Relaxed surfaces of In4Se3S (P63mc)

Miller indices refer to the conventional cell with roughly a = 4.1 Å, c = 35.2 Å. A slab's termination, or an adsorbate's site, needn't be the most stable one. Unless it was free, the lattice is the bulk crystal's, which may come from another functional.

A (0001) slab (8 In, 2 S and 6 Se atoms), relaxed in r2SCAN+rVV10 with the first 10 atoms held:
16
Lattice="3.9813 0 0 -1.9906 3.4479 0 0 0 44.7228" pbc="T T F"
Se 0 0 12.528
Se 1.991 1.149 15.642
In 0 0 16.93
In 0 0 19.719
S 1.991 1.149 20.824
Se 0 0 23.899
In 1.991 1.149 25.184
In 1.991 1.149 27.968
Se 0 0 29.257
Se 0 2.299 32.371
Se 0 0 7.167
In 0 2.299 8.456
In 0 2.299 11.24
In 0 0 33.66
In 0 0 36.45
S 0 2.299 37.557

A (1 0 -1 14) slab (48 In, 12 S and 36 Se atoms), relaxed in r2SCAN+rVV10 with the first 51 atoms held:
96
Lattice="3.9813 0 0 0 58.7319 0 0 0 30.1127" pbc="T T F"
Se 1.991 28.694 12.408
In 1.991 45.465 12.393
Se 0 13.477 12.647
Se 1.991 42.843 12.647
S 1.991 37.313 12.738
In 0 49.884 12.717
In 1.991 1.006 12.811
In 0 30.372 12.811
In 1.991 15.154 13.048
In 0 5.429 13.14
Se 0 22.197 13.122
In 1.991 34.795 13.14
Se 1.991 51.563 13.122
Se 1.991 57.116 13.062
S 1.991 7.003 13.393
In 0 19.574 13.372
Se 0 25.86 14.372
In 0 42.631 14.357
Se 1.991 10.644 14.611
Se 0 40.01 14.611
S 0 34.48 14.702
In 1.991 47.05 14.681
In 1.991 27.538 14.775
In 0 56.904 14.775
In 0 12.32 15.012
Se 0 54.282 15.027
In 1.991 2.595 15.104
Se 1.991 19.364 15.086
In 0 31.961 15.104
Se 0 48.729 15.086
In 1.991 16.74 15.336
S 0 4.169 15.357
Se 1.991 23.027 16.336
In 1.991 39.797 16.322
Se 0 7.81 16.575
Se 1.991 37.176 16.575
In 0 44.217 16.645
In 0 24.705 16.74
S 1.991 31.646 16.666
In 1.991 54.071 16.74
In 1.991 9.487 16.976
Se 1.991 51.448 16.991
Se 0 16.53 17.05
In 1.991 29.128 17.068
Se 1.991 45.896 17.05
In 0 58.494 17.068
S 1.991 1.335 17.321
In 0 13.906 17.3
Se 0 20.193 18.3
In 0 36.964 18.286
S 0 28.812 18.631
Se 0 7.691 7.59
Se 0 19.096 8.583
Se 1.991 34.816 8.691
In 1.991 6.821 8.856
Se 1.991 49.045 8.895
Se 1.991 4.206 9.162
In 0 36.43 9.555
In 1.991 20.353 9.765
In 0 48.353 10.276
Se 0 31.572 10.419
Se 1.991 16.262 10.642
Se 0 45.719 10.704
In 1.991 33.248 10.838
In 0 3.869 10.854
Se 0 1.241 11.086
In 0 17.932 11.067
In 1.991 8.515 11.35
S 0 9.878 11.385
In 1.991 22.635 11.434
In 0 38.566 11.648
In 1.991 21.701 18.625
Se 0 34.249 18.598
In 1.991 41.352 18.635
In 0 52.075 18.623
In 0 6.243 18.696
Se 1.991 4.713 18.83
Se 1.991 13.667 19.028
In 0 26.299 18.986
Se 0 43.029 19.016
In 1.991 55.702 19.04
In 1.991 11.041 19.254
S 0 57.278 19.274
In 1.991 35.002 20.154
S 1.991 26.009 20.503
In 0 38.423 20.695
Se 0 10.657 20.931
In 1.991 23.492 20.946
Se 1.991 40.153 20.979
In 0 8.035 21.206
In 0 53.084 21.315
S 1.991 54.709 21.355
S 0 22.915 22.178
Se 1.991 7.176 22.471
In 1.991 35.73 22.893
Se 0 37.491 23.165

A (1 1 -2 12) slab (56 In, 14 S and 42 Se atoms), relaxed in r2SCAN+rVV10 with the first 42 atoms held:
112
Lattice="6.8957 0 0 0 41.1102 0 0 0 27.1739" pbc="T T F"
In 3.448 7.799 11.221
In 3.448 28.354 11.221
Se 3.448 1.903 11.903
S 4.597 12.125 11.864
Se 3.448 22.459 11.903
S 2.299 32.68 11.864
Se 3.448 15.785 12.03
Se 3.448 36.34 12.03
Se 4.597 5.595 12.093
Se 2.299 26.15 12.093
In 0 6.643 12.841
In 3.448 10.07 12.842
In 1.149 16.83 12.777
In 4.597 20.253 12.774
In 0 27.198 12.841
In 3.448 30.625 12.842
In 5.746 37.386 12.777
In 2.299 40.808 12.774
Se 0 0.747 13.524
S 1.149 10.968 13.484
Se 0 21.302 13.524
S 5.746 31.524 13.484
Se 1.149 4.438 13.713
Se 0 14.628 13.65
Se 5.746 24.993 13.713
Se 0 35.183 13.65
In 4.597 15.674 14.397
In 1.149 19.096 14.394
In 2.299 36.229 14.397
In 5.746 39.651 14.394
In 3.448 5.486 14.461
In 0 8.913 14.462
In 3.448 26.041 14.461
In 0 29.468 14.462
S 4.597 9.812 15.104
Se 3.448 20.145 15.144
S 2.299 30.367 15.104
Se 3.448 40.7 15.144
Se 4.597 3.281 15.333
Se 3.448 13.471 15.27
Se 2.299 23.836 15.333
Se 3.448 34.026 15.27
Se 0.145 19.384 7.036
Se 6.751 39.939 7.036
Se 0.985 9.176 7.087
Se 5.911 29.731 7.087
In 3.099 9.855 8.206
In 4.943 20.102 8.17
In 3.796 30.41 8.206
In 1.953 40.657 8.17
Se 3.433 18.067 8.749
Se 3.463 38.622 8.749
Se 4.612 7.834 8.8
Se 2.283 28.389 8.8
In 1.142 19.211 9.443
In 5.754 39.766 9.443
In 6.892 8.996 9.502
In 0.004 29.552 9.502
In 1.945 1.832 9.779
In 4.951 22.387 9.779
In 3.086 12.086 9.882
In 3.81 32.641 9.882
Se 6.748 3.147 10.117
Se 0.147 23.702 10.117
S 1.085 13.293 10.323
S 5.811 33.848 10.323
Se 0.022 16.976 10.393
Se 6.873 37.531 10.393
Se 1.143 6.78 10.462
Se 5.753 27.336 10.462
In 5.773 0.925 11.093
In 1.123 21.48 11.093
In 0.002 11.235 11.194
In 4.614 17.972 11.158
In 6.894 31.79 11.194
In 2.282 38.527 11.158
In 3.425 7.796 16.023
In 4.615 17.957 16.023
In 3.471 28.351 16.023
In 2.28 38.512 16.023
In 0.014 4.309 16.136
In 1.12 14.442 16.081
In 6.882 24.864 16.136
In 5.775 34.997 16.081
S 1.161 8.707 16.679
S 5.735 29.262 16.679
Se 0.034 18.951 16.778
Se 6.862 39.506 16.778
Se 0.136 12.232 17.063
Se 6.76 32.787 17.063
Se 1.004 2.121 17.177
Se 5.892 22.676 17.177
In 4.943 13.548 17.398
In 1.953 34.103 17.398
In 3.1 3.435 17.457
In 3.795 23.99 17.457
In 6.887 6.648 17.694
In 1.155 16.713 17.73
In 0.008 27.203 17.694
In 5.741 37.268 17.73
S 4.631 7.696 18.287
S 2.264 28.251 18.287
Se 3.439 17.872 18.43
Se 3.457 38.427 18.43
In 3.115 5.819 18.923
In 3.781 26.374 18.923
In 4.95 15.834 19.006
In 1.946 36.389 19.006
S 1.1 6.609 19.91
S 5.795 27.164 19.91
Se 0.153 16.555 20.136
Se 6.742 37.11 20.136
